Relaxed crystal structures

CaHCl (P4/nmm), relaxed in r2SCAN:
{"group": "P4/nmm", "origin": 1, "cell": {"a": 3.806, "c": 6.916}, "sites": [["Ca", "2c", 0, 0.5, 0.1913], ["H", "2a", 0, 0, 0], ["Cl", "2c", 0, 0.5, 0.6533]]}

CaHCl (P-6m2), relaxed in r2SCAN:
{"group": "P-6m2", "cell": {"a": 3.795, "c": 4.104}, "sites": [["Ca", "1a", 0, 0, 0], ["H", "1c", "1/3", "2/3", 0], ["Cl", "1f", "2/3", "1/3", 0.5]]}

CaICl (P3m1), relaxed in r2SCAN:
{"group": "P3m1", "cell": {"a": 4.316, "c": 6.567}, "sites": [["Ca", "1a", 0, 0, 0], ["I", "1b", "1/3", "2/3", 0.2876], ["Cl", "1c", "2/3", "1/3", 0.8114]]}

TlCaCl3 (Pnma), relaxed in r2SCAN:
{"group": "Pnma", "cell": {"a": 7.606, "b": 10.54, "c": 7.289}, "sites": [["Ca", "4b", 0, 0, 0.5], ["Tl", "4c", 0.0651, 0.25, 0.9809], ["Cl", "4c", 0.48, 0.25, 0.0904], ["Cl", "8d", 0.2997, 0.0449, 0.6963]]}

CaGaCl3 (R3c), relaxed in r2SCAN:
{"group": "R3c", "cell": {"a": 7.378, "c": 18.572}, "sites": [["Ca", "6a", 0, 0, 0], ["Ga", "6a", 0, 0, 0.2952], ["Cl", "18b", 0.0857, 0.3556, 0.0706]]}

CaICl (P213), relaxed in r2SCAN:
{"group": "P2_13", "cell": {"a": 7.259}, "sites": [["Ca", "4a", 0.0455, 0.0455, 0.0455], ["I", "4a", 0.3314, 0.3314, 0.3314], ["Cl", "4a", 0.6589, 0.6589, 0.6589]]}

CaCl2 (Pa-3), relaxed in r2SCAN:
{"group": "Pa-3", "cell": {"a": 6.772}, "sites": [["Ca", "4a", 0, 0, 0], ["Cl", "8c", 0.3429, 0.3429, 0.3429]]}

Ca4I3Cl5 (R3), relaxed in r2SCAN:
{"group": "R3", "cell": {"a": 10.031, "c": 12.557}, "sites": [["Ca", "3a", 0, 0, 0.035], ["Ca", "9b", 0.2014, 0.3472, 0.295], ["I", "9b", 0.9276, 0.3738, 0.1959], ["Cl", "3a", 0, 0, 0.2729], ["Cl", "3a", 0, 0, 0.6128], ["Cl", "9b", 0.7102, 0.9419, 0.0872]]}
